Relaxed point defects in BAsO4 (I-4)

Each is one defect in a periodic cell, named by the atoms that it adds and removes. Nearby atoms may have rearranged, and its site needn't be the most stable one. Unless it was free, the lattice is the bulk crystal's, which may come from another functional.

Ge in place of one As atom (As12B13GeO52, charge +1, atomic moments summing to 1.7 μB), loosely relaxed in r2SCAN:
78
Lattice="8.9723 4.4861 0 6.7292 -6.7292 -3.4053 -2.2431 -2.2431 -10.216" pbc="T T T"
O 5.216 -8.025 -12.876
O 8.246 -5.493 -12.837
Ge 4.484 -6.72 -11.941
As 8.972 -2.255 -11.932
O 3.235 -2.968 -11.007
O 7.733 -2.966 -11.025
O 10.226 -1.55 -11.024
O 5.725 -1.526 -11.008
O 5.741 -6.01 -10.924
O 12.202 -2.967 -10.929
B 6.752 -6.725 -10.162
B 2.225 -2.254 -10.209
B 11.191 -2.254 -10.163
B 6.736 -2.249 -10.219
O 6.02 -7.737 -9.393
O 2.953 -5.73 -9.394
O 7.486 -5.738 -9.36
O 1.512 -3.261 -9.413
O 6.03 -3.255 -9.417
O 10.456 -3.238 -9.361
O 2.947 -1.252 -9.414
O 7.462 -1.242 -9.426
O 6.042 1.251 -9.4
As 2.24 -4.482 -8.495
As 6.747 -4.479 -8.491
As 11.196 -4.5 -8.497
As 2.243 0.004 -8.524
As 6.752 -0.016 -8.503
O 5.489 -5.201 -7.614
O 9.969 -5.22 -7.584
O 3.495 -3.759 -7.618
O 7.974 -3.756 -7.581
O 12.452 -3.778 -7.618
O 0.994 -0.699 -7.613
O 5.49 -0.711 -7.62
O 9.986 -0.722 -7.586
O 3.485 0.733 -7.637
O 7.985 0.721 -7.609
B 4.492 -4.477 -6.814
B 8.972 -4.489 -6.792
B 4.477 0.011 -6.831
B 8.98 0.001 -6.8
O 8.249 -5.488 -5.992
O 5.211 -3.474 -6.018
O 9.697 -3.491 -5.989
O 3.749 -0.997 -6.049
O 8.254 -0.998 -6.008
O 12.741 -0.99 -6.015
O 5.186 1.014 -6.024
O 9.696 1.008 -6.005
As 4.483 -2.22 -5.138
As 8.976 -2.238 -5.109
As 13.45 -2.244 -5.128
As 8.976 2.233 -5.084
O 5.737 -1.476 -4.273
O 5.723 -6.023 -4.218
O 3.26 -2.955 -4.225
O 12.216 -2.962 -4.216
O 7.727 -2.949 -4.207
O 1.245 -1.526 -4.194
O 10.211 -1.518 -4.2
O 7.724 1.513 -4.2
B 6.708 -2.208 -3.455
B 2.262 -2.246 -3.416
B 11.215 -2.246 -3.414
B 6.721 2.239 -3.405
O 5.988 -3.175 -2.65
O 11.943 -1.252 -2.61
O 2.988 -1.242 -2.626
O 7.42 -1.236 -2.596
O 5.999 1.247 -2.597
O 10.517 1.236 -2.615
O 7.443 3.248 -2.621
As 2.247 -0.021 -1.72
As 6.71 0.016 -1.684
O 0.984 -0.767 -0.867
O 3.462 0.702 -0.787
B 0.012 -0.029 -0.059

Ge in place of one As atom (As12B13GeO52, charge +3), loosely relaxed in r2SCAN:
78
Lattice="8.9723 4.4861 0 6.7292 -6.7292 -3.4053 -2.2431 -2.2431 -10.216" pbc="T T T"
O 8.259 -5.494 -12.926
O 4.892 -6.419 -12.375
As 8.969 -2.302 -11.993
O 7.717 -2.97 -11.078
O 3.287 -2.918 -11.091
O 10.276 -1.688 -11.087
O 5.734 -1.471 -11.096
O 5.486 -5.95 -10.59
O 12.211 -3.231 -10.618
B 2.289 -2.235 -10.268
B 6.735 -2.208 -10.297
B 6.792 -6.567 -10.238
B 11.034 -2.5 -10.216
Ge 4.386 -6.967 -9.526
O 1.558 -3.311 -9.543
O 6.022 -3.192 -9.456
O 7.465 -1.202 -9.503
O 5.992 1.22 -9.473
O 7.551 -5.662 -9.441
O 2.945 -1.283 -9.377
O 2.899 -5.849 -9.291
O 10.229 -3.315 -9.335
As 11.117 -4.575 -8.602
As 6.761 -4.419 -8.568
As 2.206 0.01 -8.58
As 2.225 -4.431 -8.493
As 6.717 -0.038 -8.538
O 12.577 -3.76 -7.942
O 5.426 -5.226 -7.808
O 0.822 -0.585 -7.755
O 5.451 -0.75 -7.688
O 9.938 -0.703 -7.677
O 7.95 -3.772 -7.573
O 3.486 -3.72 -7.637
O 3.405 0.663 -7.584
O 7.922 0.746 -7.641
O 10.005 -5.259 -7.539
B 4.486 -4.483 -6.884
B 4.439 -0.087 -6.852
B 8.937 0.015 -6.873
B 8.974 -4.494 -6.794
O 5.244 -3.563 -6.055
O 9.721 -3.476 -6.061
O 3.77 -1.116 -6.054
O 12.729 -1.023 -6.128
O 9.724 1.044 -6.125
O 8.244 -5.497 -5.993
O 8.261 -0.966 -6.049
O 5.152 0.906 -6.022
O -0.654 -0.978 -5.876
As 13.42 -2.263 -5.225
As 9.019 -2.213 -5.184
As 4.516 -2.321 -5.138
As 9.082 2.142 -5.042
O 5.819 -6.155 -4.381
O 12.241 -2.997 -4.286
O 7.778 -2.92 -4.285
O 10.266 -1.5 -4.294
O 3.297 -3.005 -4.182
O 5.702 -1.627 -4.151
O 1.317 -1.526 -4.218
O 7.787 1.444 -4.229
B 11.23 -2.251 -3.487
B 6.852 -2.188 -3.482
B 6.778 2.221 -3.514
B 2.315 -2.264 -3.39
O 7.44 3.283 -2.783
O 11.958 -1.278 -2.678
O 7.491 -1.189 -2.667
O 6 1.291 -2.733
O 2.986 -1.26 -2.561
O 10.527 1.24 -2.615
O 6.259 -3.346 -2.544
As 6.741 0.059 -1.792
As 2.309 0.031 -1.712
O 3.537 0.757 -0.822
O 1.175 -0.59 -0.572
B 8.84 4.152 -0.274

Ge in place of one As atom (As12B13GeO52, charge +2, atomic moments summing to 0.9 μB), loosely relaxed in r2SCAN:
78
Lattice="8.9723 4.4861 0 6.7292 -6.7292 -3.4053 -2.2431 -2.2431 -10.216" pbc="T T T"
O 8.276 -5.493 -12.896
O 4.751 -6.625 -12.622
As 8.942 -2.295 -11.974
O 7.724 -3.033 -11.058
O 3.308 -2.997 -11.037
O 10.198 -1.67 -11.015
O 5.747 -1.57 -11.044
O 12.101 -3.267 -10.777
Ge 4.522 -6.754 -10.626
O 5.859 -5.66 -10.624
B 2.302 -2.269 -10.255
B 11.042 -2.463 -10.157
B 6.759 -2.288 -10.248
B 6.938 -6.504 -10.115
O 5.981 -7.648 -9.494
O 3.003 -5.858 -9.481
O 1.58 -3.307 -9.499
O 7.492 -1.249 -9.494
O 5.984 1.156 -9.474
O 6.087 -3.237 -9.363
O 2.977 -1.278 -9.408
O 10.297 -3.294 -9.256
O 7.687 -5.727 -9.188
As 2.325 -4.503 -8.579
As 2.288 0.023 -8.575
As 11.111 -4.569 -8.458
As 6.761 -0.071 -8.536
As 6.83 -4.442 -8.437
O 3.582 -3.78 -7.723
O 10.059 -0.714 -7.671
O 3.536 0.721 -7.672
O 8.011 0.732 -7.726
O 5.568 -5.207 -7.595
O 12.394 -3.805 -7.646
O 5.536 -0.735 -7.592
O 1.007 -0.555 -7.618
O 9.938 -5.286 -7.482
O 7.999 -3.704 -7.475
B 4.538 -4.486 -6.851
B 9.023 0.024 -6.913
B 4.483 -0.02 -6.831
B 8.978 -4.48 -6.716
O 3.735 -1.038 -6.076
O 8.309 -0.965 -6.117
O 12.734 -1.004 -6.097
O 9.701 1.077 -6.133
O 5.182 -3.497 -5.99
O 9.749 -3.497 -5.957
O 5.143 0.956 -5.964
O 8.217 -5.454 -5.898
As 13.399 -2.293 -5.248
As 8.993 -2.2 -5.181
As 8.919 2.225 -5.173
As 4.41 -2.262 -5.126
O 5.795 -6.206 -4.375
O 7.663 -2.89 -4.391
O 12.196 -2.972 -4.294
O 7.652 1.48 -4.348
O 3.146 -2.962 -4.244
O 1.127 -1.532 -4.212
O 10.195 -1.486 -4.231
O 5.587 -1.595 -4.098
B 6.763 -2.208 -3.527
B 11.208 -2.235 -3.478
B 6.68 2.19 -3.485
B 2.16 -2.256 -3.424
O 7.467 -1.255 -2.691
O 11.944 -1.246 -2.688
O 6.011 1.189 -2.658
O 7.423 3.194 -2.714
O 2.875 -1.251 -2.616
O 10.453 1.229 -2.594
O 6.221 -3.311 -2.528
As 6.76 -0.027 -1.753
As 2.283 0.026 -1.693
O 3.56 0.705 -0.838
O 1.17 -0.602 -0.536
B 8.816 4.107 -0.278

Ge in place of one As atom (As26B27GeO108, charge -1), loosely relaxed in r2SCAN:
162
Lattice="-13.4584 0 0 0 -13.4584 0 -6.7292 -6.7292 10.216" pbc="T T T"
B -13.42 -13.441 0.006
B -8.974 -8.98 0
B -0.041 -8.993 0.008
B -13.459 -4.485 0.007
B -8.973 -4.487 0
B -4.487 -4.486 0
O -12.708 -12.5 0.763
O -8.259 -12.454 0.795
O -3.771 -12.452 0.797
O -9.687 -9.981 0.797
O -5.199 -9.978 0.794
O -0.751 -9.938 0.762
O -12.738 -7.954 0.773
O -8.254 -7.971 0.799
O -3.766 -7.967 0.797
O -9.689 -5.493 0.798
O -5.202 -5.491 0.801
O -0.715 -5.488 0.805
O -12.743 -3.483 0.804
O -8.257 -3.483 0.8
O -3.77 -3.48 0.798
O -9.693 -1.006 0.796
O -5.205 -1.003 0.796
O -0.723 -1.022 0.769
Ge -13.458 -11.218 1.704
As -8.985 -11.223 1.711
As -4.474 -11.211 1.709
As -13.454 -6.742 1.696
As -8.974 -6.735 1.703
As -4.483 -6.732 1.703
As -13.463 -2.231 1.696
As -8.977 -2.242 1.703
As -4.485 -2.238 1.701
O -12.222 -14.986 2.608
O -7.736 -14.984 2.607
O -3.249 -14.98 2.607
O -14.739 -11.969 2.647
O -10.195 -11.94 2.636
O -5.726 -11.931 2.601
O -12.178 -10.466 2.646
O -7.732 -10.502 2.602
O -3.262 -10.494 2.633
O -14.697 -7.444 2.608
O -10.211 -7.45 2.608
O -5.725 -7.446 2.607
O -12.222 -6.016 2.61
O -7.735 -6.014 2.606
O -3.247 -6.011 2.609
O -14.697 -2.956 2.61
O -10.214 -2.961 2.607
O -5.725 -2.957 2.605
B -15.698 -15.696 3.405
B -11.222 -15.699 3.405
B -6.73 -15.7 3.405
B -15.682 -11.255 3.4
B -11.233 -11.177 3.401
B -6.728 -11.216 3.399
B -15.697 -6.732 3.406
B -11.22 -6.734 3.406
B -6.73 -6.73 3.406
O -14.988 -14.697 4.209
O -10.5 -14.703 4.206
O -6.012 -14.697 4.203
O -11.938 -12.214 4.214
O -7.443 -12.22 4.206
O -14.978 -10.217 4.213
O -6.014 -10.212 4.205
O -11.928 -7.733 4.211
O -7.447 -7.733 4.203
O -2.957 -7.728 4.208
O -14.982 -5.72 4.202
O -10.498 -5.726 4.202
O -6.013 -5.723 4.203
O -11.936 -3.251 4.203
O -7.447 -3.248 4.202
O -2.961 -3.245 4.2
O -2.999 -12.195 4.26
O -10.458 -10.234 4.258
As -11.218 -13.45 5.099
As -6.724 -13.456 5.111
As -15.704 -13.447 5.103
As -15.697 -8.98 5.1
As -11.212 -8.984 5.102
As -6.733 -8.974 5.109
As -15.7 -4.483 5.105
As -11.217 -4.488 5.107
As -6.73 -4.485 5.11
O -14.461 -17.225 6.012
O -9.978 -17.229 6.011
O -5.488 -17.226 6.01
O -16.929 -14.179 6.025
O -12.447 -14.178 6.018
O -7.964 -14.175 6.012
O -14.461 -12.744 6.017
O -9.973 -12.744 6.01
O -5.483 -12.743 6.014
O -16.943 -9.686 6.01
O -12.454 -9.687 6.017
O -7.973 -9.687 6.013
O -14.469 -8.253 6.02
O -9.986 -8.251 6.023
O -5.494 -8.255 6.011
O -16.939 -5.2 6.009
O -12.456 -5.206 6.012
O -7.971 -5.203 6.009
B -17.941 -17.943 6.815
B -8.976 -17.946 6.815
B -17.937 -13.465 6.815
B -13.456 -13.463 6.804
B -8.978 -13.464 6.809
B -17.938 -8.966 6.808
B -13.459 -8.969 6.806
B -8.979 -8.965 6.813
B -13.459 -4.486 6.81
O -17.227 -16.934 7.604
O -12.739 -16.943 7.609
O -8.258 -16.941 7.604
O -14.173 -14.465 7.61
O -9.693 -14.473 7.597
O -5.2 -14.46 7.612
O -17.226 -12.451 7.612
O -12.741 -12.459 7.612
O -8.257 -12.458 7.609
O -14.176 -9.975 7.611
O -9.689 -9.979 7.611
O -5.201 -9.972 7.608
O -17.224 -7.959 7.598
O -12.743 -7.967 7.612
O -8.257 -7.97 7.611
O -14.178 -5.489 7.609
O -9.691 -5.497 7.602
O -5.2 -5.49 7.603
As -17.955 -15.706 8.524
As -13.456 -15.703 8.514
As -8.962 -15.699 8.519
As -17.946 -11.212 8.513
As -13.459 -11.216 8.51
As -8.972 -11.218 8.514
As -17.957 -6.734 8.518
As -13.461 -6.728 8.514
As -8.965 -6.726 8.522
O -16.706 -19.476 9.41
O -12.224 -19.468 9.418
O -7.728 -19.465 9.409
O -19.193 -16.426 9.408
O -14.693 -16.422 9.418
O -10.214 -16.415 9.409
O -16.701 -14.99 9.417
O -12.219 -14.983 9.42
O -7.714 -14.946 9.368
O -19.184 -11.93 9.417
O -14.697 -11.933 9.418
O -10.213 -11.933 9.419
O -16.706 -10.498 9.42
O -12.223 -10.499 9.419
O -7.734 -10.5 9.417
O -19.208 -7.486 9.361
O -14.698 -7.448 9.419
O -10.217 -7.443 9.414
B -15.707 -20.185 10.215
B -11.213 -20.181 10.215
B -11.211 -15.705 10.215
